Relaxed structures from a DFT study of these cases, among others:
- tricarbonyl(trimethylenemethane)ruthenium adsorbed on a full inhibitor layer of 1,2,4-triazole (bound by triazole → C2H3N3*; 3.8 per nm²) on bare Ru(0001)
- the reaction Ru(tmm)(CO)3 → Ru(tmm)(CO)2* + CO* (Ru(tmm)(CO)3 = tricarbonyl(trimethylenemethane)ruthenium) at a full inhibitor layer of 1,2,4-triazole (bound by triazole → C2H3N3*; 3.8 per nm²) on bare Ru(0001)
- the reaction Ru(tmm)(CO)3 → C7H5O3Ru* + H* (by C-H scission; Ru(tmm)(CO)3 = tricarbonyl(trimethylenemethane)ruthenium) at a full inhibitor layer of 1,2,4-triazole (bound by triazole → C2H3N3*; 3.8 per nm²) on bare Ru(0001)
- the reaction [C2H3N3]* + Ru(tmm)(CO)3 → [C2H3N3]Ru(tmm)(CO)2* + CO (Ru(tmm)(CO)3 = tricarbonyl(trimethylenemethane)ruthenium) at a full inhibitor layer of 1,2,4-triazole (bound by triazole → C2H3N3*; 3.8 per nm²) on bare Ru(0001)
- tricarbonyl(trimethylenemethane)ruthenium adsorbed on a full inhibitor layer of 1,2,4-triazole (bound by triazole → C2H3N3*; 3.8 per nm²), less one molecule per cell, on bare Ru(0001)
- the reaction Ru(tmm)(CO)3 → C7H5O3Ru* + H* (by C-H scission; Ru(tmm)(CO)3 = tricarbonyl(trimethylenemethane)ruthenium) at a full inhibitor layer of 1,2,4-triazole (bound by triazole → C2H3N3*; 3.8 per nm²), less one molecule per cell, on bare Ru(0001)
- the reaction Ru(tmm)(CO)3 → Ru(tmm)(CO)2* + CO* (Ru(tmm)(CO)3 = tricarbonyl(trimethylenemethane)ruthenium) at a full inhibitor layer of 1,2,4-triazole (bound by triazole → C2H3N3*; 3.8 per nm²), less one molecule per cell, on bare Ru(0001)
- the reaction [C2H3N3]* + Ru(tmm)(CO)3 → [C2H3N3]Ru(tmm)(CO)2* + CO (Ru(tmm)(CO)3 = tricarbonyl(trimethylenemethane)ruthenium) at a full inhibitor layer of 1,2,4-triazole (bound by triazole → C2H3N3*; 3.8 per nm²), less one molecule per cell, on bare Ru(0001)

They can include metastable forms and reference structures, such as a clean host or a free molecule. Learned potentials proposed many of the starting structures, and made any amorphous part.

A slab (C19H24N18O3Ru101), relaxed in r2SCAN+rVV10 with the first 50 atoms held:
165
Lattice="13.485 0 0 -6.7425 11.6784 0 0 0 27.5" pbc="T T F"
Ru 0 1.557 6
Ru 2.697 1.557 6
Ru 5.394 1.557 6
Ru 8.091 1.557 6
Ru 10.788 1.557 6
Ru -1.349 3.893 6
Ru 1.348 3.893 6
Ru 4.045 3.893 6
Ru 6.742 3.893 6
Ru 9.439 3.893 6
Ru -2.697 6.229 6
Ru 0 6.229 6
Ru 2.697 6.229 6
Ru 5.394 6.229 6
Ru 8.091 6.229 6
Ru -4.046 8.564 6
Ru -1.349 8.564 6
Ru 1.348 8.564 6
Ru 4.045 8.564 6
Ru 6.742 8.564 6
Ru -5.394 10.9 6
Ru -2.697 10.9 6
Ru 0 10.9 6
Ru 2.697 10.9 6
Ru 5.394 10.9 6
Ru 1.348 0.779 8.126
Ru 4.045 0.779 8.126
Ru 6.742 0.779 8.126
Ru 9.439 0.779 8.126
Ru 12.136 0.779 8.126
Ru 0 3.114 8.126
Ru 2.697 3.114 8.126
Ru 5.394 3.114 8.126
Ru 8.091 3.114 8.126
Ru 10.788 3.114 8.126
Ru -1.349 5.45 8.126
Ru 1.348 5.45 8.126
Ru 4.045 5.45 8.126
Ru 6.742 5.45 8.126
Ru 9.439 5.45 8.126
Ru -2.697 7.786 8.126
Ru 0 7.786 8.126
Ru 2.697 7.786 8.126
Ru 5.394 7.786 8.126
Ru 8.091 7.786 8.126
Ru -4.046 10.121 8.126
Ru -1.349 10.121 8.126
Ru 1.348 10.121 8.126
Ru 4.045 10.121 8.126
Ru 6.742 10.121 8.126
Ru 0.002 1.555 10.229
Ru 2.695 1.553 10.247
Ru 10.779 1.567 10.228
Ru -1.365 3.869 10.25
Ru 1.34 3.903 10.225
Ru 4.033 3.906 10.224
Ru 6.743 3.894 10.24
Ru 0.005 6.237 10.226
Ru 5.399 6.244 10.227
Ru 2.703 6.26 10.239
Ru 4.057 8.543 10.244
Ru -4.045 8.559 10.247
Ru -1.36 8.579 10.237
Ru -2.691 10.913 10.245
Ru 2.674 10.909 10.248
Ru 5.395 10.898 10.234
Ru 5.391 1.539 10.267
Ru 8.077 1.558 10.259
Ru 9.447 3.881 10.258
Ru -2.69 6.228 10.26
Ru 8.096 6.243 10.255
Ru 1.363 8.576 10.261
Ru 6.733 8.563 10.278
Ru -5.383 10.882 10.256
Ru -0.015 10.897 10.265
Ru 2.667 3.114 12.245
Ru 1.341 0.722 12.276
Ru 9.47 0.735 12.313
Ru 12.126 0.83 12.272
Ru 0.005 3.129 12.299
Ru 8.06 3.108 12.324
Ru 5.362 3.168 12.256
Ru -1.307 5.422 12.275
Ru 1.322 5.42 12.276
Ru 9.449 5.439 12.275
Ru 4.036 5.466 12.3
Ru 6.757 5.46 12.251
Ru 8.1 7.731 12.344
Ru -2.649 7.803 12.319
Ru -0.012 7.787 12.265
Ru -4.04 10.086 12.343
Ru 4.02 10.112 12.266
Ru 6.763 10.18 12.308
Ru 3.979 0.825 12.371
Ru 10.745 3.135 12.387
Ru 2.621 7.781 12.393
Ru 5.365 7.84 12.402
Ru -1.363 10.147 12.35
Ru 1.326 10.142 12.353
Ru 6.739 0.898 12.492
C -0.154 11.007 13.757
N 0.475 4.538 13.9
N 7.405 2.071 14.107
N -6.142 11.294 14.195
N 9.477 0.322 14.331
N 12.288 1.024 14.309
N 2.218 2.964 14.251
N 5.623 3.601 14.281
N 9.374 5.315 14.33
N 4.219 5.403 14.341
N 7.919 7.096 14.328
N 2.295 7.546 14.341
N -0.041 7.66 14.31
N -2.317 7.92 14.348
N -4.185 10.002 14.348
N 3.987 10.09 14.319
N 3.624 1.149 14.415
N 10.678 3.371 14.356
N 5.364 8.204 14.354
C 1.015 3.552 14.589
C 6.771 3.026 14.727
H 8.86 0.968 14.833
H 11.692 1.689 14.815
H 7.161 7.565 14.838
C 13.211 0.367 14.916
H 3.786 6.172 14.86
C 1.177 7.512 14.947
H -3.11 8.254 14.897
C -5.154 10.589 14.904
C 2.798 1.989 14.974
C 10.055 4.293 14.976
C 5.031 4.612 14.959
C 8.555 6.147 14.971
C -1.185 7.773 14.981
C 4.7 9.107 14.965
O -0.148 10.852 14.975
C 3.29 11.022 14.979
H 4.017 0.466 15.059
H 0.52 3.195 15.5
H 7.186 3.417 15.668
H -0.149 0.419 16.002
H 2.562 1.912 16.038
H 5.262 4.737 16.018
H 8.393 6.006 16.045
H 1.129 7.341 16.031
H -5.282 10.587 15.999
H 10.02 4.316 16.075
H -1.158 7.769 16.073
H 4.681 9.15 16.064
H 3.193 10.946 16.065
H -2.131 9.613 16.741
Ru 6.461 0.06 17.044
C 5.433 1.615 17.037
H 0.334 8.987 17.06
C 8.073 1.012 17.186
O 4.801 2.549 17.307
O 9.021 1.636 17.407
C -1.977 10.337 17.531
C 0.374 9.735 17.839
H -2.867 10.825 17.91
H 1.269 9.753 18.449
C -0.833 10.261 18.378
C -0.621 11.463 19.155
H 5.257 0.309 19.543
H 0.272 11.53 19.765

A slab (C18H24N18O2Ru101), relaxed in r2SCAN+rVV10 with the first 50 atoms held:
163
Lattice="13.485 0 0 -6.7425 11.6784 0 0 0 27.5" pbc="T T F"
Ru 0 1.557 6
Ru 2.697 1.557 6
Ru 5.394 1.557 6
Ru 8.091 1.557 6
Ru 10.788 1.557 6
Ru -1.349 3.893 6
Ru 1.348 3.893 6
Ru 4.045 3.893 6
Ru 6.742 3.893 6
Ru 9.439 3.893 6
Ru -2.697 6.229 6
Ru 0 6.229 6
Ru 2.697 6.229 6
Ru 5.394 6.229 6
Ru 8.091 6.229 6
Ru -4.046 8.564 6
Ru -1.349 8.564 6
Ru 1.348 8.564 6
Ru 4.045 8.564 6
Ru 6.742 8.564 6
Ru -5.394 10.9 6
Ru -2.697 10.9 6
Ru 0 10.9 6
Ru 2.697 10.9 6
Ru 5.394 10.9 6
Ru 1.348 0.779 8.126
Ru 4.045 0.779 8.126
Ru 6.742 0.779 8.126
Ru 9.439 0.779 8.126
Ru 12.136 0.779 8.126
Ru 0 3.114 8.126
Ru 2.697 3.114 8.126
Ru 5.394 3.114 8.126
Ru 8.091 3.114 8.126
Ru 10.788 3.114 8.126
Ru -1.349 5.45 8.126
Ru 1.348 5.45 8.126
Ru 4.045 5.45 8.126
Ru 6.742 5.45 8.126
Ru 9.439 5.45 8.126
Ru -2.697 7.786 8.126
Ru 0 7.786 8.126
Ru 2.697 7.786 8.126
Ru 5.394 7.786 8.126
Ru 8.091 7.786 8.126
Ru -4.046 10.121 8.126
Ru -1.349 10.121 8.126
Ru 1.348 10.121 8.126
Ru 4.045 10.121 8.126
Ru 6.742 10.121 8.126
Ru 0.002 1.55 10.225
Ru 10.77 1.56 10.238
Ru -1.363 3.868 10.243
Ru 1.344 3.901 10.224
Ru 4.041 3.902 10.232
Ru 6.738 3.899 10.242
Ru 0.007 6.243 10.229
Ru 5.397 6.24 10.23
Ru 8.094 6.245 10.248
Ru 2.703 6.262 10.242
Ru 4.051 8.548 10.237
Ru -4.047 8.558 10.249
Ru -1.362 8.579 10.246
Ru -2.687 10.903 10.25
Ru 2.674 10.91 10.247
Ru 5.39 10.899 10.232
Ru 2.703 1.547 10.252
Ru 5.401 1.537 10.284
Ru 8.062 1.545 10.273
Ru 9.446 3.88 10.254
Ru -2.684 6.23 10.256
Ru 1.363 8.569 10.264
Ru 6.735 8.561 10.273
Ru -5.378 10.885 10.253
Ru -0.008 10.915 10.261
Ru 2.666 3.113 12.246
Ru 1.341 0.718 12.274
Ru 9.423 0.743 12.338
Ru 12.124 0.824 12.27
Ru 0.007 3.121 12.291
Ru 8.082 3.132 12.266
Ru 5.384 3.167 12.264
Ru -1.3 5.407 12.273
Ru 1.325 5.409 12.271
Ru 9.449 5.418 12.269
Ru 4.053 5.458 12.305
Ru 6.783 5.496 12.284
Ru 8.088 7.73 12.341
Ru -2.661 7.78 12.325
Ru -0.027 7.807 12.274
Ru -4.049 10.065 12.339
Ru 1.304 10.14 12.288
Ru 4.015 10.122 12.263
Ru -1.333 10.153 12.287
Ru 6.759 10.178 12.296
Ru 3.992 0.808 12.388
Ru 10.746 3.123 12.363
Ru 2.615 7.776 12.407
Ru 5.337 7.853 12.369
Ru 6.695 0.838 12.526
N 0.441 4.53 13.886
N 7.508 6.636 14.145
N 2.189 2.968 14.248
N -6.147 11.278 14.186
N 12.311 1.038 14.302
N 5.547 3.457 14.289
N 9.254 5.159 14.314
N 4.262 5.36 14.335
N 2.259 7.458 14.332
N -0.078 7.556 14.31
N 5.334 8.212 14.337
N -4.263 9.882 14.321
N 4.003 10.131 14.313
N 9.49 0.374 14.358
N 3.595 1.153 14.422
N 10.663 3.296 14.357
N -2.365 7.688 14.362
N 6.746 1.427 14.553
C 0.984 3.55 14.582
H 6.74 7.127 14.642
H 11.725 1.723 14.798
C 13.228 0.372 14.909
C 8.277 5.835 14.88
H 3.836 6.119 14.87
C 1.141 7.38 14.938
H 0.78 10.008 14.888
H -1.659 10.334 14.896
C -5.199 10.516 14.887
H 8.938 0.984 14.954
C 2.789 2.01 14.982
C 6.36 2.594 14.965
C 9.986 4.172 14.979
C 4.981 4.482 14.957
C -1.228 7.541 14.984
H -3.169 7.884 14.95
C 4.721 9.143 14.954
C 3.387 11.105 14.983
H 4.056 0.533 15.084
H 0.49 3.194 15.494
H 6.67 2.964 15.949
H 8.071 5.705 15.948
H -0.123 0.43 15.994
H 5.129 4.535 16.039
H 1.094 7.171 16.015
C 0.781 10.104 15.972
H -5.333 10.499 15.98
C -1.608 10.464 15.977
H 2.593 1.964 16.057
H 9.924 4.193 16.076
H -1.198 7.441 16.071
H 4.739 9.206 16.053
H 3.421 11.098 16.074
H 1.686 9.796 16.479
H -2.567 10.444 16.485
Ru 6.606 0.343 16.625
C -0.455 9.99 16.669
C 8.146 1.117 17.372
C 5.34 1.452 17.457
O 9.106 1.525 17.872
O 4.53 2.023 18.056
C -0.387 10.382 18.052
H 0.508 10.146 18.615
H -1.305 10.425 18.626

A slab (C17H21N15O3Ru101), relaxed in r2SCAN+rVV10 with the first 50 atoms held:
157
Lattice="13.485 0 0 -6.7425 11.6784 0 0 0 27.5" pbc="T T F"
Ru 0 1.557 6
Ru 2.697 1.557 6
Ru 5.394 1.557 6
Ru 8.091 1.557 6
Ru 10.788 1.557 6
Ru -1.349 3.893 6
Ru 1.348 3.893 6
Ru 4.045 3.893 6
Ru 6.742 3.893 6
Ru 9.439 3.893 6
Ru -2.697 6.229 6
Ru 0 6.229 6
Ru 2.697 6.229 6
Ru 5.394 6.229 6
Ru 8.091 6.229 6
Ru -4.046 8.564 6
Ru -1.349 8.564 6
Ru 1.348 8.564 6
Ru 4.045 8.564 6
Ru 6.742 8.564 6
Ru -5.394 10.9 6
Ru -2.697 10.9 6
Ru 0 10.9 6
Ru 2.697 10.9 6
Ru 5.394 10.9 6
Ru 1.348 0.779 8.126
Ru 4.045 0.779 8.126
Ru 6.742 0.779 8.126
Ru 9.439 0.779 8.126
Ru 12.136 0.779 8.126
Ru 0 3.114 8.126
Ru 2.697 3.114 8.126
Ru 5.394 3.114 8.126
Ru 8.091 3.114 8.126
Ru 10.788 3.114 8.126
Ru -1.349 5.45 8.126
Ru 1.348 5.45 8.126
Ru 4.045 5.45 8.126
Ru 6.742 5.45 8.126
Ru 9.439 5.45 8.126
Ru -2.697 7.786 8.126
Ru 0 7.786 8.126
Ru 2.697 7.786 8.126
Ru 5.394 7.786 8.126
Ru 8.091 7.786 8.126
Ru -4.046 10.121 8.126
Ru -1.349 10.121 8.126
Ru 1.348 10.121 8.126
Ru 4.045 10.121 8.126
Ru 6.742 10.121 8.126
Ru 0 1.559 10.242
Ru 10.774 1.568 10.24
Ru 4.024 3.901 10.242
Ru 6.732 3.894 10.246
Ru -2.69 6.232 10.237
Ru 0.002 6.225 10.241
Ru 5.388 6.237 10.24
Ru 8.092 6.242 10.248
Ru 4.052 8.535 10.241
Ru -4.048 8.559 10.249
Ru -1.359 8.565 10.245
Ru -2.701 10.901 10.238
Ru -0.002 10.9 10.247
Ru 2.683 10.908 10.244
Ru 5.404 10.904 10.227
Ru 2.691 1.563 10.253
Ru 5.394 1.553 10.255
Ru 8.075 1.554 10.258
Ru -1.361 3.874 10.25
Ru 1.34 3.887 10.26
Ru 9.452 3.888 10.26
Ru 2.698 6.247 10.258
Ru 1.364 8.564 10.27
Ru 6.738 8.569 10.271
Ru -5.385 10.895 10.258
Ru 9.407 0.732 12.321
Ru 1.343 0.765 12.332
Ru 4.014 0.772 12.28
Ru 12.102 0.822 12.281
Ru 0.017 3.123 12.293
Ru 2.646 3.103 12.28
Ru 5.347 3.128 12.281
Ru 8.078 3.138 12.269
Ru -1.315 5.424 12.267
Ru 1.335 5.417 12.273
Ru 4.048 5.428 12.343
Ru 9.452 5.448 12.274
Ru 6.755 5.451 12.257
Ru 8.096 7.733 12.341
Ru -2.647 7.802 12.333
Ru -0.01 7.783 12.274
Ru -4.046 10.119 12.341
Ru -1.348 10.149 12.269
Ru 4.043 10.102 12.255
Ru 1.353 10.179 12.324
Ru 6.768 10.187 12.313
Ru 6.659 0.844 12.388
Ru 10.747 3.137 12.382
Ru 2.634 7.766 12.407
Ru 5.375 7.84 12.388
N 2.105 11.361 14.137
N -6.143 11.369 14.196
N 12.191 0.973 14.323
N 5.364 3.204 14.343
N 9.322 5.304 14.325
N 7.934 7.138 14.328
N -0.033 7.805 14.328
N -2.308 8.094 14.349
N 3.936 9.996 14.302
N -4.145 10.147 14.343
N 6.597 1.209 14.355
N 10.546 3.3 14.364
N 4.28 5.233 14.384
N 2.294 7.557 14.351
N 5.406 8.192 14.356
H 8.081 0.149 14.649
H 11.572 1.605 14.842
H 7.168 7.606 14.83
H -3.08 8.547 14.849
C 13.154 0.365 14.922
H 1.269 4.861 14.867
H 3.973 6.025 14.946
C 2.945 10.632 14.876
C -5.116 10.725 14.908
C 6.053 2.183 14.976
C 9.92 4.232 14.97
C 4.887 4.262 15.012
C 8.518 6.155 14.964
C 1.186 7.675 14.969
C -1.17 8.047 14.987
C 4.722 9.068 14.971
H -0.514 5.029 15.323
C 0.446 4.557 15.506
H 2.607 3.022 15.742
H -0.221 0.394 16.008
H 8.324 6.001 16.03
H 2.776 10.531 15.952
H -5.217 10.755 16.004
H 6.111 2.257 16.072
C 0.487 3.262 16.107
H 9.815 4.231 16.067
H 5.014 4.299 16.097
H 1.143 7.662 16.069
H -1.129 8.234 16.064
H 4.703 9.126 16.069
C 1.795 2.782 16.42
H 1.897 1.857 16.976
H -1.494 3.457 16.96
C -0.509 3.031 17.108
O 3.559 6.276 17.424
C 2.622 5.619 17.518
H -0.465 2.119 17.692
Ru 1.069 4.516 17.669
C -0.126 5.891 18.232
O -0.873 6.714 18.514
C 1.478 3.782 19.389
O 1.708 3.308 20.405

A slab (C17H21N15O3Ru101), relaxed in r2SCAN+rVV10 with the first 50 atoms held:
157
Lattice="13.485 0 0 -6.7425 11.6784 0 0 0 27.5" pbc="T T F"
Ru 0 1.557 6
Ru 2.697 1.557 6
Ru 5.394 1.557 6
Ru 8.091 1.557 6
Ru 10.788 1.557 6
Ru -1.349 3.893 6
Ru 1.348 3.893 6
Ru 4.045 3.893 6
Ru 6.742 3.893 6
Ru 9.439 3.893 6
Ru -2.697 6.229 6
Ru 0 6.229 6
Ru 2.697 6.229 6
Ru 5.394 6.229 6
Ru 8.091 6.229 6
Ru -4.046 8.564 6
Ru -1.349 8.564 6
Ru 1.348 8.564 6
Ru 4.045 8.564 6
Ru 6.742 8.564 6
Ru -5.394 10.9 6
Ru -2.697 10.9 6
Ru 0 10.9 6
Ru 2.697 10.9 6
Ru 5.394 10.9 6
Ru 1.348 0.779 8.126
Ru 4.045 0.779 8.126
Ru 6.742 0.779 8.126
Ru 9.439 0.779 8.126
Ru 12.136 0.779 8.126
Ru 0 3.114 8.126
Ru 2.697 3.114 8.126
Ru 5.394 3.114 8.126
Ru 8.091 3.114 8.126
Ru 10.788 3.114 8.126
Ru -1.349 5.45 8.126
Ru 1.348 5.45 8.126
Ru 4.045 5.45 8.126
Ru 6.742 5.45 8.126
Ru 9.439 5.45 8.126
Ru -2.697 7.786 8.126
Ru 0 7.786 8.126
Ru 2.697 7.786 8.126
Ru 5.394 7.786 8.126
Ru 8.091 7.786 8.126
Ru -4.046 10.121 8.126
Ru -1.349 10.121 8.126
Ru 1.348 10.121 8.126
Ru 4.045 10.121 8.126
Ru 6.742 10.121 8.126
Ru -0.019 1.57 10.245
Ru 2.699 1.574 10.232
Ru 5.414 1.562 10.237
Ru -1.335 3.898 10.218
Ru 4.026 3.902 10.239
Ru 6.722 3.897 10.24
Ru 9.457 3.888 10.227
Ru -2.687 6.232 10.243
Ru -0.001 6.241 10.243
Ru 5.382 6.237 10.246
Ru 4.045 8.542 10.244
Ru -5.401 10.897 10.239
Ru -2.695 10.906 10.215
Ru 5.385 10.917 10.249
Ru 8.101 1.542 10.266
Ru 10.785 1.538 10.258
Ru 1.34 3.888 10.252
Ru 8.108 6.23 10.252
Ru 2.698 6.251 10.259
Ru -4.057 8.547 10.258
Ru 6.744 8.547 10.263
Ru -1.365 8.584 10.271
Ru 1.362 8.568 10.276
Ru -0.008 10.895 10.269
Ru 2.675 10.922 10.262
Ru 1.354 0.797 12.283
Ru 4.003 0.798 12.285
Ru -0.022 3.126 12.287
Ru 2.661 3.114 12.27
Ru 5.34 3.109 12.277
Ru 8.081 3.144 12.276
Ru 10.81 3.07 12.299
Ru -1.332 5.406 12.262
Ru 1.325 5.418 12.27
Ru 4.036 5.418 12.344
Ru 9.474 5.394 12.292
Ru 6.758 5.46 12.268
Ru -2.679 7.759 12.348
Ru -0.037 7.804 12.286
Ru -4.103 10.094 12.306
Ru 4.015 10.115 12.285
Ru 6.745 10.094 12.254
Ru -1.417 10.162 12.342
Ru 1.339 10.185 12.322
Ru 12.221 0.747 12.385
Ru 6.668 0.837 12.391
Ru 8.089 7.702 12.356
Ru 2.618 7.76 12.419
Ru 5.355 7.836 12.364
Ru 9.413 0.776 12.569
N -2.964 11.09 13.729
N 9.588 2.589 13.775
N 1.537 0.113 14.243
N 7.7 6.795 14.241
N 1.961 11.177 14.187
N 5.269 3.112 14.338
N 8.983 4.847 14.272
N -0.096 7.769 14.347
N 3.882 9.944 14.336
N 12.734 0.39 14.401
N 6.463 1.087 14.373
C 8.784 3.461 14.403
N 4.202 5.154 14.39
N 2.24 7.532 14.357
N -2.393 7.715 14.413
N 5.405 8.181 14.351
C -4.147 10.865 14.366
H 6.894 7.271 14.699
H 1.179 11.616 14.699
H 1.03 4.885 14.84
C 8.034 5.645 14.795
C 2.842 10.488 14.922
C -6.353 11.641 14.908
H 11.951 0.265 15.033
C 5.865 2.032 14.981
C 4.75 4.145 15.015
H 3.848 5.916 14.968
H -3.197 7.648 15.025
C 1.13 7.623 14.976
C -1.24 7.719 15.031
C 4.708 9.031 14.984
H 8.093 3.111 15.171
H -0.771 4.96 15.239
H -4.197 10.147 15.188
C 0.199 4.512 15.43
H 2.399 3.03 15.649
H 7.491 5.308 15.685
C 0.26 3.177 15.939
H -6.34 11.143 15.883
H 2.663 10.337 15.989
H 5.806 2.052 16.08
H 4.788 4.128 16.109
H 1.088 7.564 16.075
H -1.197 7.663 16.122
H 4.704 9.079 16.083
C 1.571 2.723 16.279
H -1.761 3.252 16.715
H 1.683 1.769 16.778
C -0.769 2.845 16.873
H -0.718 1.893 17.388
C 2.291 5.457 17.548
O 3.242 6.097 17.489
Ru 0.743 4.339 17.604
C -0.5 5.644 18.234
O -1.27 6.426 18.568
C 1.116 3.494 19.282
O 1.329 2.954 20.268

A slab (C10H15N15Ru100), relaxed in r2SCAN+rVV10 with the first 50 atoms held:
140
Lattice="13.485 0 0 -6.7425 11.6784 0 0 0 25" pbc="T T F"
Ru 0 1.557 6
Ru 2.697 1.557 6
Ru 5.394 1.557 6
Ru 8.091 1.557 6
Ru 10.788 1.557 6
Ru -1.349 3.893 6
Ru 1.348 3.893 6
Ru 4.045 3.893 6
Ru 6.742 3.893 6
Ru 9.439 3.893 6
Ru -2.697 6.229 6
Ru 0 6.229 6
Ru 2.697 6.229 6
Ru 5.394 6.229 6
Ru 8.091 6.229 6
Ru -4.046 8.564 6
Ru -1.349 8.564 6
Ru 1.348 8.564 6
Ru 4.045 8.564 6
Ru 6.742 8.564 6
Ru -5.394 10.9 6
Ru -2.697 10.9 6
Ru 0 10.9 6
Ru 2.697 10.9 6
Ru 5.394 10.9 6
Ru 1.348 0.779 8.126
Ru 4.045 0.779 8.126
Ru 6.742 0.779 8.126
Ru 9.439 0.779 8.126
Ru 12.136 0.779 8.126
Ru 0 3.114 8.126
Ru 2.697 3.114 8.126
Ru 5.394 3.114 8.126
Ru 8.091 3.114 8.126
Ru 10.788 3.114 8.126
Ru -1.349 5.45 8.126
Ru 1.348 5.45 8.126
Ru 4.045 5.45 8.126
Ru 6.742 5.45 8.126
Ru 9.439 5.45 8.126
Ru -2.697 7.786 8.126
Ru 0 7.786 8.126
Ru 2.697 7.786 8.126
Ru 5.394 7.786 8.126
Ru 8.091 7.786 8.126
Ru -4.046 10.121 8.126
Ru -1.349 10.121 8.126
Ru 1.348 10.121 8.126
Ru 4.045 10.121 8.126
Ru 6.742 10.121 8.126
Ru -0.02 1.569 10.24
Ru 2.7 1.574 10.232
Ru 5.414 1.562 10.235
Ru -1.336 3.898 10.22
Ru 4.027 3.9 10.239
Ru 6.722 3.898 10.237
Ru 9.458 3.888 10.227
Ru -2.688 6.232 10.241
Ru 0.001 6.242 10.248
Ru 5.383 6.238 10.244
Ru 4.045 8.543 10.243
Ru -5.401 10.896 10.239
Ru -2.697 10.904 10.215
Ru 8.102 1.541 10.265
Ru 10.786 1.538 10.259
Ru 1.338 3.89 10.255
Ru 8.108 6.23 10.25
Ru 2.699 6.252 10.258
Ru -4.057 8.548 10.259
Ru 6.744 8.547 10.262
Ru -1.365 8.585 10.271
Ru 1.362 8.568 10.277
Ru -0.009 10.894 10.27
Ru 2.675 10.921 10.261
Ru 5.386 10.917 10.25
Ru 1.354 0.797 12.28
Ru 4.006 0.794 12.281
Ru -0.022 3.131 12.287
Ru 2.656 3.116 12.271
Ru 5.342 3.107 12.274
Ru 8.079 3.142 12.273
Ru 10.81 3.069 12.3
Ru -1.326 5.4 12.264
Ru 1.322 5.413 12.275
Ru 4.041 5.415 12.339
Ru 9.473 5.393 12.291
Ru 6.757 5.459 12.266
Ru -2.681 7.76 12.344
Ru -0.037 7.803 12.286
Ru -4.106 10.097 12.312
Ru 4.014 10.114 12.285
Ru 6.746 10.093 12.255
Ru -1.419 10.161 12.345
Ru 1.338 10.183 12.324
Ru 12.225 0.749 12.388
Ru 6.67 0.834 12.389
Ru 8.088 7.701 12.356
Ru 2.619 7.757 12.419
Ru 5.354 7.834 12.365
Ru 9.412 0.775 12.567
N -2.966 11.098 13.735
N 9.583 2.586 13.773
N 1.543 0.153 14.248
N 7.702 6.798 14.244
N 1.959 11.174 14.185
N 5.257 3.097 14.332
N 8.973 4.843 14.268
N -0.103 7.71 14.345
N 3.88 9.941 14.335
N 12.741 0.441 14.415
N 6.464 1.081 14.372
C 8.778 3.457 14.4
N 4.168 5.127 14.38
N 2.236 7.466 14.353
N -2.402 7.683 14.406
N 5.406 8.181 14.353
C -4.152 10.889 14.371
H 6.893 7.273 14.698
H 1.178 11.616 14.697
C 8.024 5.64 14.788
C 0.401 0.033 14.929
H 3.758 5.868 14.948
C 2.842 10.489 14.921
C 5.854 2.021 14.976
C 4.703 4.113 15.006
C 1.121 7.519 14.968
H -3.208 7.593 15.013
C -1.249 7.638 15.022
C 4.712 9.035 14.984
H 11.962 0.339 15.055
H 8.087 3.106 15.169
H -4.211 10.175 15.195
H 7.471 5.296 15.669
H -6.319 11.249 15.92
H 2.669 10.347 15.991
H 5.787 2.039 16.075
H 4.707 4.074 16.099
H 1.073 7.403 16.062
H -1.208 7.528 16.109
H 4.717 9.096 16.083
